Relaxed structures from a DFT study of the reaction N-H* + Hf(NEtMe)4 → N-Hf(NEtMe)3* + HNEtMe (first ligand exchange) on Si(100)-(2×1), with one NH2 and one H on each dimer, and every NH2 on the same side of the row

They can include metastable forms and reference structures, such as a clean host or a free molecule. Learned potentials proposed many of the starting structures, and made any amorphous part.

A slab (H28N4Si56), relaxed in r2SCAN+rVV10 with the first 32 atoms held:
88
Lattice="10.8715 0 0 0 10.8715 0 0 0 30" pbc="T T F"
H 0.806 0.806 6.005
H 6.239 0.804 6
H 1.912 1.912 6.005
H 7.35 1.914 6
H 3.524 3.524 6.005
H 8.957 3.522 6
H 4.63 4.63 6.005
H 10.068 4.632 6
H 0.804 6.239 6
H 6.242 6.242 6.005
H 7.348 7.348 6.005
H 1.914 7.35 6
H 3.522 8.957 6
H 8.959 8.959 6.005
H 4.632 10.068 6
H 10.066 10.066 6.005
Si 0 0 6.928
Si 5.436 0 6.928
Si 2.718 2.718 6.928
Si 8.154 2.718 6.928
Si 0 5.436 6.928
Si 5.436 5.436 6.928
Si 2.718 8.154 6.928
Si 8.154 8.154 6.928
Si 4.077 1.359 8.287
Si 9.513 1.359 8.287
Si 1.359 4.077 8.287
Si 6.795 4.077 8.287
Si 4.077 6.795 8.287
Si 9.513 6.795 8.287
Si 1.359 9.513 8.287
Si 6.795 9.513 8.287
Si 8.13 0.023 9.644
Si 5.458 2.696 9.643
Si 10.848 2.741 9.644
Si 8.176 5.413 9.643
Si 2.695 5.459 9.644
Si 0.022 8.131 9.643
Si 5.413 8.177 9.644
Si 2.74 10.849 9.643
Si 1.359 1.36 10.919
Si 4.077 4.077 10.919
Si 6.795 6.795 10.919
Si 9.513 9.513 10.919
Si 6.793 1.359 11.082
Si 9.512 4.077 11.082
Si 1.358 6.795 11.082
Si 4.076 9.513 11.082
Si 2.721 2.715 12.237
Si 5.439 5.433 12.237
Si 8.157 8.151 12.237
Si 0.004 10.869 12.237
Si 8.159 2.712 12.48
Si 0.005 5.43 12.48
Si 2.723 8.148 12.48
Si 5.441 10.866 12.481
Si 9.605 1.295 13.727
Si 4.007 1.428 13.725
Si 1.451 4.013 13.728
Si 6.725 4.146 13.725
Si 4.169 6.731 13.728
Si 9.443 6.863 13.724
Si 6.887 9.449 13.728
Si 1.29 9.581 13.724
Si 2.209 0.507 14.937
Si 4.927 3.225 14.937
Si 7.645 5.943 14.938
Si 10.362 8.661 14.937
Si 0.522 2.237 14.97
Si 3.241 4.955 14.969
Si 5.958 7.674 14.97
Si 8.676 10.391 14.969
H 2.588 0.129 16.337
H 5.306 2.846 16.337
H 8.024 5.564 16.337
H 10.742 8.282 16.337
N 8.368 0.015 16.613
N 0.215 2.731 16.614
N 2.934 5.449 16.614
N 5.65 8.169 16.613
H 7.867 0.886 16.729
H 10.582 3.6 16.732
H 2.421 6.313 16.731
H 5.146 9.038 16.728
H 10.677 2.029 17.218
H 2.532 4.743 17.219
H 5.237 7.467 17.217
H 7.955 10.186 17.217

A slab (C12H60HfN8Si56), relaxed in r2SCAN+rVV10 with the first 32 atoms held:
137
Lattice="10.8715 0 0 0 10.8715 0 0 0 30" pbc="T T F"
H 0.806 0.806 6.005
H 6.239 0.804 6
H 1.912 1.912 6.005
H 7.35 1.914 6
H 3.524 3.524 6.005
H 8.957 3.522 6
H 4.63 4.63 6.005
H 10.068 4.632 6
H 0.804 6.239 6
H 6.242 6.242 6.005
H 7.348 7.348 6.005
H 1.914 7.35 6
H 3.522 8.957 6
H 8.959 8.959 6.005
H 4.632 10.068 6
H 10.066 10.066 6.005
Si 0 0 6.928
Si 5.436 0 6.928
Si 2.718 2.718 6.928
Si 8.154 2.718 6.928
Si 0 5.436 6.928
Si 5.436 5.436 6.928
Si 2.718 8.154 6.928
Si 8.154 8.154 6.928
Si 4.077 1.359 8.287
Si 9.513 1.359 8.287
Si 1.359 4.077 8.287
Si 6.795 4.077 8.287
Si 4.077 6.795 8.287
Si 9.513 6.795 8.287
Si 1.359 9.513 8.287
Si 6.795 9.513 8.287
Si 8.131 0.023 9.64
Si 5.455 2.697 9.646
Si 10.85 2.743 9.645
Si 8.177 5.416 9.644
Si 2.693 5.457 9.643
Si 0.023 8.125 9.644
Si 5.413 8.179 9.643
Si 2.742 10.849 9.642
Si 1.364 1.361 10.918
Si 4.069 4.077 10.923
Si 6.795 6.799 10.919
Si 9.509 9.508 10.913
Si 6.8 1.362 11.078
Si 9.518 4.084 11.084
Si 1.353 6.783 11.086
Si 4.074 9.513 11.082
Si 5.433 5.44 12.229
Si 8.157 8.153 12.242
Si 0.007 10.861 12.22
Si 2.713 2.717 12.251
Si 8.167 2.719 12.475
Si 0.006 5.423 12.507
Si 2.719 8.138 12.473
Si 5.447 10.87 12.472
Si 9.618 1.289 13.706
Si 4.025 1.435 13.717
Si 6.729 4.159 13.706
Si 4.155 6.724 13.725
Si 9.442 6.874 13.74
Si 6.88 9.452 13.727
Si 1.285 9.571 13.708
Si 1.449 3.996 13.771
Si 2.248 0.47 14.914
Si 4.947 3.237 14.93
Si 7.62 5.966 14.924
Si 0.537 2.177 14.985
Si 3.239 4.956 14.998
Si 5.931 7.685 14.965
Si 10.359 8.679 14.953
Si 8.663 10.412 14.963
H 2.669 0.027 16.279
H 5.401 2.849 16.303
H 7.966 5.601 16.33
H 10.76 8.298 16.345
N 8.335 0.121 16.578
H 7.722 0.925 16.639
N 2.913 5.451 16.624
N 5.615 8.167 16.609
N 0.055 2.539 16.66
H 10.457 3.441 16.726
H 2.291 6.241 16.741
H 5.16 9.062 16.737
H 10.24 1.846 16.972
H 5.158 7.478 17.194
H 2.694 4.721 17.312
H 10.177 5.79 17.267
H 8.031 10.302 17.255
H 0.846 0.241 17.609
H 4.075 2.256 17.76
H 8.204 4.073 17.804
H 2.576 1.399 18.047
H 4.788 4.936 18.241
H 10.36 10.165 18.164
C 10.357 5.697 18.356
C 3.288 2.094 18.507
H 0.563 5.868 18.497
H 1.619 8.959 18.507
C 0.367 10.728 18.517
H 9.95 7.786 18.724
C 8.657 3.99 18.805
N 10.06 4.353 18.818
H 8.521 6.763 18.837
N 2.613 3.318 18.907
H 8.54 2.949 19.127
C 9.588 6.812 19.059
H 5.456 3.575 19.154
C 4.839 4.473 19.228
C 1.336 9.761 19.197
N 10.804 0.971 19.34
Hf 0.593 2.935 19.266
H 3.751 1.571 19.361
H 8.048 4.604 19.482
H 2.246 10.279 19.51
C 3.446 4.155 19.772
H 8.953 0.093 19.87
H 5.348 5.161 19.908
H 2.908 5.091 19.954
H 9.719 6.75 20.142
H 0.891 9.297 20.078
C 9.842 0.545 20.342
H 3.57 3.676 20.758
H 9.511 1.395 20.942
H 10.249 10.67 21.038
N 0.564 3.294 21.27
H 1.952 1.725 21.47
H 9.831 4.595 21.461
H 0.971 6.026 21.565
C 10.69 4.263 22.05
C 1.393 2.433 22.093
C 0.639 5.486 22.455
H 2.13 2.988 22.689
H 0.787 1.837 22.793
H 10.289 3.78 22.956
H 1.525 5.204 23.027
H 0.048 6.17 23.07

A slab (C12H60HfN8Si56), relaxed in r2SCAN+rVV10 with the first 32 atoms held:
137
Lattice="10.8715 0 0 0 10.8715 0 0 0 30" pbc="T T F"
H 0.806 0.806 6.005
H 6.239 0.804 6
H 1.912 1.912 6.005
H 7.35 1.914 6
H 3.524 3.524 6.005
H 8.957 3.522 6
H 4.63 4.63 6.005
H 10.068 4.632 6
H 0.804 6.239 6
H 6.242 6.242 6.005
H 7.348 7.348 6.005
H 1.914 7.35 6
H 3.522 8.957 6
H 8.959 8.959 6.005
H 4.632 10.068 6
H 10.066 10.066 6.005
Si 0 0 6.928
Si 5.436 0 6.928
Si 2.718 2.718 6.928
Si 8.154 2.718 6.928
Si 0 5.436 6.928
Si 5.436 5.436 6.928
Si 2.718 8.154 6.928
Si 8.154 8.154 6.928
Si 4.077 1.359 8.287
Si 9.513 1.359 8.287
Si 1.359 4.077 8.287
Si 6.795 4.077 8.287
Si 4.077 6.795 8.287
Si 9.513 6.795 8.287
Si 1.359 9.513 8.287
Si 6.795 9.513 8.287
Si 8.132 0.022 9.641
Si 5.455 2.697 9.645
Si 10.851 2.742 9.644
Si 8.178 5.415 9.645
Si 2.691 5.459 9.642
Si 0.022 8.127 9.644
Si 5.413 8.179 9.642
Si 2.742 10.85 9.643
Si 1.363 1.361 10.92
Si 4.068 4.077 10.919
Si 6.796 6.8 10.918
Si 9.51 9.509 10.917
Si 6.8 1.361 11.077
Si 9.52 4.083 11.084
Si 1.352 6.785 11.087
Si 4.075 9.511 11.082
Si 2.713 2.72 12.25
Si 5.432 5.439 12.223
Si 8.156 8.154 12.244
Si 0.009 10.862 12.226
Si 8.169 2.716 12.472
Si 0.008 5.423 12.507
Si 2.718 8.139 12.475
Si 5.446 10.868 12.472
Si 9.616 1.289 13.712
Si 4.021 1.433 13.713
Si 6.728 4.155 13.695
Si 4.157 6.721 13.721
Si 9.44 6.87 13.739
Si 6.88 9.454 13.731
Si 1.287 9.573 13.716
Si 1.452 3.999 13.773
Si 2.244 0.479 14.923
Si 4.956 3.225 14.926
Si 7.614 5.959 14.917
Si 0.529 2.191 14.991
Si 3.248 4.953 15
Si 5.932 7.681 14.962
Si 10.359 8.672 14.951
Si 8.669 10.407 14.968
H 2.68 0.051 16.289
H 5.431 2.817 16.285
H 7.936 5.589 16.324
H 10.752 8.289 16.345
N 8.365 0.096 16.591
N 2.934 5.497 16.615
N 5.626 8.149 16.611
H 7.762 0.906 16.678
N 0.047 2.591 16.655
H 10.461 3.499 16.707
H 2.451 6.382 16.711
H 5.143 9.026 16.754
H 10.234 1.907 16.99
H 5.214 7.44 17.207
H 2.597 4.849 17.323
H 10.047 5.794 17.29
H 8.071 10.271 17.265
H 8.186 3.718 17.529
H 0.939 0.411 17.637
H 2.59 2.068 17.562
H 3.924 3.2 17.743
H 10.62 10.099 18.135
C 3.205 2.589 18.301
C 9.934 5.704 18.387
C 0.49 10.818 18.521
C 8.472 3.783 18.593
H 9.007 6.25 18.625
H 2.054 9.314 18.627
H 0.356 7.411 18.693
H 3.794 1.83 18.843
N 9.805 4.319 18.797
H 1.169 5.85 18.877
H 8.398 2.769 19.006
H 4.811 4.78 19.015
H 7.705 4.397 19.088
C 0.236 6.391 19.064
N 2.375 3.377 19.193
N 10.69 0.967 19.306
H 3.539 5.959 19.339
C 1.588 10.066 19.271
Hf 0.356 2.958 19.401
H 2.366 10.761 19.601
H 8.899 10.765 19.646
C 4.103 5.129 19.77
H 0.088 6.433 20.145
C 9.704 0.397 20.205
C 3.169 4.016 20.242
H 1.198 9.552 20.152
H 4.679 5.512 20.616
H 9.249 1.176 20.82
H 3.774 3.251 20.757
H 10.132 10.525 20.893
H 2.481 4.425 20.987
N 0.117 3.24 21.399
H 9.475 4.645 21.426
H 1.42 1.609 21.647
C 10.117 4.128 22.144
C 0.875 2.341 22.253
H 0.645 5.768 22.377
H 9.456 3.537 22.802
H 0.215 1.778 22.93
H 1.618 2.861 22.872
C 10.852 5.161 22.997
H 10.14 5.826 23.49
H 0.584 4.69 23.775

A slab (C12H60HfN8Si56), relaxed in r2SCAN+rVV10 with the first 32 atoms held:
137
Lattice="10.8715 0 0 0 10.8715 0 0 0 30" pbc="T T F"
H 0.806 0.806 6.005
H 6.239 0.804 6
H 1.912 1.912 6.005
H 7.35 1.914 6
H 3.524 3.524 6.005
H 8.957 3.522 6
H 4.63 4.63 6.005
H 10.068 4.632 6
H 0.804 6.239 6
H 6.242 6.242 6.005
H 7.348 7.348 6.005
H 1.914 7.35 6
H 3.522 8.957 6
H 8.959 8.959 6.005
H 4.632 10.068 6
H 10.066 10.066 6.005
Si 0 0 6.928
Si 5.436 0 6.928
Si 2.718 2.718 6.928
Si 8.154 2.718 6.928
Si 0 5.436 6.928
Si 5.436 5.436 6.928
Si 2.718 8.154 6.928
Si 8.154 8.154 6.928
Si 4.077 1.359 8.287
Si 9.513 1.359 8.287
Si 1.359 4.077 8.287
Si 6.795 4.077 8.287
Si 4.077 6.795 8.287
Si 9.513 6.795 8.287
Si 1.359 9.513 8.287
Si 6.795 9.513 8.287
Si 8.132 0.024 9.645
Si 5.459 2.697 9.646
Si 10.847 2.74 9.643
Si 8.178 5.406 9.643
Si 2.694 5.46 9.643
Si 0.024 8.132 9.643
Si 5.413 8.179 9.639
Si 2.735 10.853 9.646
Si 1.35 1.361 10.927
Si 4.074 4.079 10.919
Si 6.793 6.792 10.907
Si 9.518 9.516 10.921
Si 6.802 1.364 11.085
Si 9.507 4.063 11.086
Si 1.356 6.792 11.082
Si 4.082 9.519 11.075
Si 2.717 2.718 12.236
Si 5.438 5.44 12.231
Si 8.164 8.138 12.218
Si 10.863 0.005 12.257
Si 5.449 0.001 12.475
Si 8.163 2.702 12.508
Si 0.001 5.416 12.475
Si 2.728 8.155 12.465
Si 4.015 1.438 13.716
Si 1.436 4.002 13.732
Si 6.723 4.159 13.722
Si 4.162 6.74 13.717
Si 9.441 6.85 13.711
Si 6.899 9.437 13.699
Si 1.307 9.588 13.712
Si 9.599 1.277 13.791
Si 2.234 0.506 14.937
Si 4.905 3.262 14.914
Si 7.64 5.952 14.945
Si 10.403 8.625 14.913
Si 0.524 2.235 15.015
Si 3.216 4.976 14.954
Si 5.949 7.687 14.957
Si 8.678 10.321 14.991
H 2.702 0.084 16.295
H 5.261 2.943 16.324
H 8.026 5.553 16.336
H 10.839 8.197 16.279
N 0.193 2.777 16.632
N 2.923 5.466 16.599
N 5.629 8.262 16.577
H 5.009 9.062 16.642
H 10.614 3.679 16.714
H 2.45 6.35 16.735
N 8.187 10.643 16.663
H 7.745 0.679 16.781
H 7.494 9.949 16.954
H 2.515 4.771 17.213
H 10.637 2.126 17.29
H 7.573 2.868 17.299
H 5.326 7.567 17.25
H 5.542 1.2 17.436
H 10.838 10.445 17.364
H 9.307 8.575 17.77
H 1.271 0.632 17.876
H 7.929 7.479 17.887
H 1.936 9.177 18.228
C 0.507 10.807 18.249
C 7.585 2.747 18.399
C 5.7 1.267 18.529
C 8.678 8.032 18.476
H 8.616 2.911 18.729
N 7.105 1.448 18.834
H 5.134 2.161 18.843
H 6.97 3.564 18.806
H 5.618 9.999 18.848
C 1.21 9.625 18.914
H 4.047 10.811 18.918
H 9.321 7.289 18.969
N 10.452 0.663 19.108
C 5.104 0.033 19.18
H 0.49 8.855 19.199
H 0.756 2.409 19.362
N 8.053 8.95 19.405
Hf 8.502 0.085 19.498
H 6.247 7.906 19.668
H 1.746 9.934 19.814
C 0.278 1.617 19.958
H 5.182 0.086 20.269
C 7.087 8.294 20.274
H 7.962 6.306 20.496
H 1.072 1.147 20.558
H 10.455 2.086 20.658
H 6.661 9.048 20.943
C 7.634 7.142 21.115
H 6.765 1.887 21.322
H 9.953 9.113 21.286
N 8.262 0.426 21.505
H 8.478 7.466 21.727
H 6.854 6.77 21.782
H 0.067 10.481 21.815
C 7.265 1.302 22.093
C 10.158 9.785 22.122
H 6.498 0.732 22.644
C 8.906 10.527 22.56
H 7.719 1.995 22.817
H 10.544 9.182 22.946
H 8.186 9.809 22.993
H 9.175 0.333 23.386

A slab (C12H60HfN8Si56), relaxed in r2SCAN+rVV10 with the first 32 atoms held:
137
Lattice="10.8715 0 0 0 10.8715 0 0 0 30" pbc="T T F"
H 0.806 0.806 6.006
H 6.239 0.804 6
H 1.912 1.912 6.006
H 7.35 1.914 6
H 3.524 3.524 6.006
H 8.957 3.522 6
H 4.63 4.63 6.006
H 10.068 4.632 6
H 0.804 6.239 6
H 6.242 6.242 6.006
H 7.348 7.348 6.006
H 1.914 7.35 6
H 3.522 8.957 6
H 8.959 8.959 6.006
H 4.632 10.068 6
H 10.066 10.066 6.006
Si 0 0 6.928
Si 5.436 0 6.928
Si 2.718 2.718 6.928
Si 8.154 2.718 6.928
Si 0 5.436 6.928
Si 5.436 5.436 6.928
Si 2.718 8.154 6.928
Si 8.154 8.154 6.928
Si 4.077 1.359 8.287
Si 9.513 1.359 8.287
Si 1.359 4.077 8.287
Si 6.795 4.077 8.287
Si 4.077 6.795 8.287
Si 9.513 6.795 8.287
Si 1.359 9.513 8.287
Si 6.795 9.513 8.287
Si 8.131 0.024 9.639
Si 5.453 2.698 9.647
Si 10.851 2.742 9.644
Si 8.179 5.415 9.644
Si 2.693 5.459 9.643
Si 0.025 8.125 9.644
Si 5.412 8.179 9.642
Si 2.742 10.85 9.644
Si 1.365 1.364 10.921
Si 4.065 4.078 10.926
Si 6.794 6.798 10.915
Si 9.512 9.51 10.909
Si 6.797 1.359 11.077
Si 9.523 4.084 11.084
Si 1.359 6.786 11.089
Si 4.073 9.51 11.084
Si 5.434 5.438 12.228
Si 8.157 8.156 12.23
Si 0.011 10.858 12.22
Si 2.707 2.724 12.26
Si 8.169 2.715 12.467
Si 0.014 5.423 12.506
Si 2.722 8.139 12.484
Si 5.442 10.867 12.473
Si 9.616 1.285 13.699
Si 4.018 1.435 13.717
Si 6.731 4.15 13.695
Si 4.164 6.719 13.733
Si 9.446 6.878 13.719
Si 6.879 9.447 13.721
Si 1.286 9.577 13.719
Si 1.448 4.002 13.793
Si 2.237 0.486 14.929
Si 4.959 3.223 14.93
Si 7.641 5.95 14.905
Si 10.356 8.674 14.949
Si 0.506 2.192 15.003
Si 3.252 4.955 15.016
Si 5.952 7.672 14.967
Si 8.661 10.406 14.955
H 2.688 0.045 16.285
H 5.44 2.802 16.284
H 8.027 5.566 16.294
H 10.745 8.276 16.339
N 8.317 0.12 16.568
H 7.645 0.878 16.614
N 2.932 5.496 16.631
N 5.661 8.157 16.613
N 10.817 2.558 16.66
H 10.32 3.448 16.706
H 2.5 6.407 16.72
H 5.181 9.036 16.752
H 10.125 1.847 16.922
H 5.26 7.457 17.225
H 2.513 4.85 17.304
H 8.055 10.292 17.253
H 2.688 2.234 17.362
H 1.091 0.507 17.662
H 9.854 6.121 17.724
H 10.588 10.285 17.839
H 4.017 3.271 17.851
H 7.834 4.621 18.03
C 3.203 2.644 18.242
H 4.53 0.936 18.424
C 0.487 10.842 18.395
H 8.145 2.156 18.636
H 0.441 5.714 18.637
C 10.217 5.689 18.67
N 9.738 4.334 18.88
H 1.151 10.101 18.863
C 3.813 1.49 19.037
N 2.273 3.481 18.986
C 8.294 4.292 18.975
N 10.777 0.893 19.346
Hf 0.3 2.919 19.331
H 6.683 2.893 19.311
C 7.774 2.913 19.335
H 3.634 5.075 19.28
H 3.037 0.796 19.369
H 9.895 6.367 19.478
H 7.947 5.018 19.732
H 8.998 10.709 19.743
H 4.342 1.852 19.921
C 2.976 4.41 19.86
C 9.882 0.228 20.281
H 8.096 2.622 20.338
H 2.266 5.029 20.411
H 10.753 9.099 20.429
H 3.604 3.901 20.605
H 9.512 0.976 20.986
C 10.511 9.95 21.068
N 0.173 3.223 21.347
H 9.479 4.603 21.41
H 1.599 1.726 21.582
H 0.556 10.277 21.564
H 9.815 9.598 21.832
C 10.153 4.084 22.092
C 0.974 2.369 22.214
H 2.524 3.812 22.69
H 10.684 4.848 22.675
H 0.314 1.689 22.782
H 9.54 3.508 22.806
C 1.87 3.108 23.206
H 2.494 2.396 23.751
H 1.287 3.663 23.941

A slab (C9H51HfN7Si56), relaxed in r2SCAN+rVV10 with the first 32 atoms held:
124
Lattice="10.8715 0 0 0 10.8715 0 0 0 30" pbc="T T F"
H 0.806 0.806 6.005
H 6.239 0.804 6
H 1.912 1.912 6.005
H 7.35 1.914 6
H 3.524 3.524 6.005
H 8.957 3.522 6
H 4.63 4.63 6.005
H 10.068 4.632 6
H 0.804 6.239 6
H 6.242 6.242 6.005
H 7.348 7.348 6.005
H 1.914 7.35 6
H 3.522 8.957 6
H 8.959 8.959 6.005
H 4.632 10.068 6
H 10.066 10.066 6.005
Si 0 0 6.928
Si 5.436 0 6.928
Si 2.718 2.718 6.928
Si 8.154 2.718 6.928
Si 0 5.436 6.928
Si 5.436 5.436 6.928
Si 2.718 8.154 6.928
Si 8.154 8.154 6.928
Si 4.077 1.359 8.287
Si 9.513 1.359 8.287
Si 1.359 4.077 8.287
Si 6.795 4.077 8.287
Si 4.077 6.795 8.287
Si 9.513 6.795 8.287
Si 1.359 9.513 8.287
Si 6.795 9.513 8.287
Si 8.131 0.024 9.643
Si 5.448 2.701 9.647
Si 10.849 2.741 9.644
Si 8.177 5.415 9.642
Si 2.695 5.458 9.647
Si 0.026 8.122 9.64
Si 5.411 8.178 9.642
Si 2.745 10.851 9.641
Si 1.371 1.366 10.916
Si 4.066 4.078 10.937
Si 6.79 6.794 10.915
Si 9.515 9.503 10.906
Si 6.789 1.364 11.077
Si 9.515 4.082 11.081
Si 1.358 6.788 11.089
Si 4.078 9.514 11.082
Si 5.444 5.433 12.243
Si 8.151 8.152 12.227
Si 0.03 10.845 12.205
Si 2.7 2.727 12.268
Si 5.436 0.006 12.481
Si 8.154 2.72 12.47
Si 0.007 5.422 12.497
Si 2.728 8.145 12.479
Si 9.624 1.282 13.651
Si 4 1.432 13.734
Si 6.731 4.151 13.738
Si 4.172 6.733 13.729
Si 9.434 6.868 13.711
Si 6.88 9.45 13.722
Si 1.307 9.582 13.727
Si 1.416 3.996 13.792
Si 2.198 0.521 14.945
Si 4.925 3.231 14.942
Si 10.374 8.653 14.921
Si 8.705 10.394 14.897
Si 0.439 2.198 15.015
Si 3.238 4.965 14.979
Si 7.65 5.953 14.952
Si 5.958 7.681 14.979
H 2.612 0.153 16.337
H 5.307 2.861 16.343
H 10.737 8.222 16.299
H 8.038 5.584 16.351
N 8.327 0.141 16.54
H 7.671 0.919 16.477
N 10.698 2.484 16.597
N 2.995 5.499 16.618
N 5.658 8.213 16.619
H 5.046 9.017 16.707
H 2.509 6.376 16.759
H 10.774 3.457 16.884
H 7.833 10.299 17.076
H 5.32 7.493 17.248
H 2.673 4.826 17.3
H 1.921 8.999 17.298
H 5.759 0.728 17.754
Hf 9.894 1.314 18.153
H 10.121 8.214 18.281
H 1.808 2.594 18.415
H 6.914 3.607 18.449
C 1.9 8.952 18.389
N 10.629 10.278 18.49
H 8.771 9.283 18.601
H 1.677 0.184 18.721
H 1.458 7.998 18.687
C 5.7 1.01 18.809
H 8.615 3.891 18.822
H 2.93 8.964 18.756
C 9.828 9.12 18.829
N 8.07 1.869 18.906
H 5.253 2.005 18.858
H 0.942 4.899 18.96
C 1.13 10.14 18.967
C 7.75 3.274 19.08
H 5.019 0.315 19.307
C 1.458 2.84 19.424
C 7.076 0.981 19.479
H 2.626 4.678 19.493
H 7.46 10.825 19.452
N 0.104 2.342 19.582
C 1.594 4.348 19.646
H 9.892 8.884 19.904
H 2.139 2.323 20.123
H 7.486 3.498 20.126
H 1.142 10.062 20.069
H 6.941 1.22 20.548
H 1.317 4.629 20.662
C 10.514 2.466 20.954
H 9.562 1.948 21.082
H 10.357 3.509 21.263
H 0.363 2.024 21.66

A slab (C9H51HfN7Si56), relaxed in r2SCAN+rVV10 with the first 32 atoms held:
124
Lattice="10.8715 0 0 0 10.8715 0 0 0 30" pbc="T T F"
H 0.806 0.806 6.005
H 6.239 0.804 6
H 1.912 1.912 6.005
H 7.35 1.914 6
H 3.524 3.524 6.005
H 8.957 3.522 6
H 4.63 4.63 6.005
H 10.068 4.632 6
H 0.804 6.239 6
H 6.242 6.242 6.005
H 7.348 7.348 6.005
H 1.914 7.35 6
H 3.522 8.957 6
H 8.959 8.959 6.005
H 4.632 10.068 6
H 10.066 10.066 6.005
Si 0 0 6.928
Si 5.436 0 6.928
Si 2.718 2.718 6.928
Si 8.154 2.718 6.928
Si 0 5.436 6.928
Si 5.436 5.436 6.928
Si 2.718 8.154 6.928
Si 8.154 8.154 6.928
Si 4.077 1.359 8.287
Si 9.513 1.359 8.287
Si 1.359 4.077 8.287
Si 6.795 4.077 8.287
Si 4.077 6.795 8.287
Si 9.513 6.795 8.287
Si 1.359 9.513 8.287
Si 6.795 9.513 8.287
Si 8.129 0.025 9.641
Si 5.446 2.703 9.649
Si 10.849 2.744 9.644
Si 8.178 5.414 9.641
Si 2.695 5.457 9.649
Si 0.028 8.12 9.64
Si 5.412 8.177 9.643
Si 2.744 10.851 9.64
Si 1.373 1.37 10.914
Si 4.063 4.078 10.945
Si 6.791 6.791 10.915
Si 9.516 9.503 10.9
Si 6.789 1.366 11.075
Si 9.518 4.087 11.084
Si 1.358 6.785 11.092
Si 4.074 9.512 11.08
Si 5.441 5.438 12.248
Si 8.161 8.145 12.221
Si 0.028 10.848 12.194
Si 2.697 2.725 12.278
Si 5.433 0.005 12.473
Si 8.154 2.724 12.465
Si 0.01 5.423 12.509
Si 2.725 8.143 12.482
Si 9.623 1.282 13.64
Si 4.001 1.424 13.738
Si 6.734 4.155 13.735
Si 4.167 6.734 13.741
Si 9.442 6.877 13.726
Si 6.876 9.441 13.696
Si 1.298 9.587 13.715
Si 1.411 3.989 13.808
Si 2.197 0.509 14.944
Si 4.933 3.226 14.938
Si 10.371 8.676 14.936
Si 8.677 10.404 14.876
Si 0.427 2.183 15.025
Si 3.244 4.953 14.987
Si 7.652 5.955 14.952
Si 5.966 7.684 14.977
H 2.599 0.1 16.33
H 7.582 1.01 16.327
H 5.32 2.863 16.34
H 10.782 8.266 16.308
H 8.028 5.585 16.354
N 8.207 0.217 16.47
N 10.662 2.445 16.602
N 3.03 5.464 16.639
N 5.706 8.24 16.618
H 5.069 9.024 16.709
H 2.482 6.299 16.804
H 0.039 3.353 16.987
H 7.656 10.413 16.998
H 2.791 4.765 17.329
H 5.416 7.523 17.274
H 5.648 0.749 17.713
Hf 9.744 1.289 18.117
H 8.586 9.052 18.137
H 1.269 9.145 18.229
H 10.057 8.112 18.33
N 10.34 10.203 18.416
H 1.441 0.003 18.453
H 1.742 2.246 18.459
H 6.738 3.619 18.46
C 9.541 9.022 18.671
C 5.592 0.995 18.776
H 8.448 3.931 18.758
C 0.861 10.007 18.788
N 7.943 1.904 18.863
H 5.12 1.976 18.86
H 1.162 4.649 18.967
C 7.606 3.299 19.054
H 4.935 0.269 19.26
C 6.975 0.984 19.431
H 7.384 10.837 19.378
C 1.402 2.547 19.457
H 2.802 4.207 19.501
N 10.861 2.234 19.584
C 1.736 4.025 19.66
H 9.309 8.877 19.736
H 7.384 3.519 20.111
H 1.993 1.954 20.178
C 1.107 9.803 20.281
H 6.849 1.194 20.508
H 2.178 9.727 20.485
H 0.634 8.89 20.646
H 1.5 4.358 20.671
H 0.705 10.649 20.843
C 10.375 2.499 20.926
H 9.379 2.074 21.058
H 10.304 3.571 21.156
H 0.163 2.051 21.687
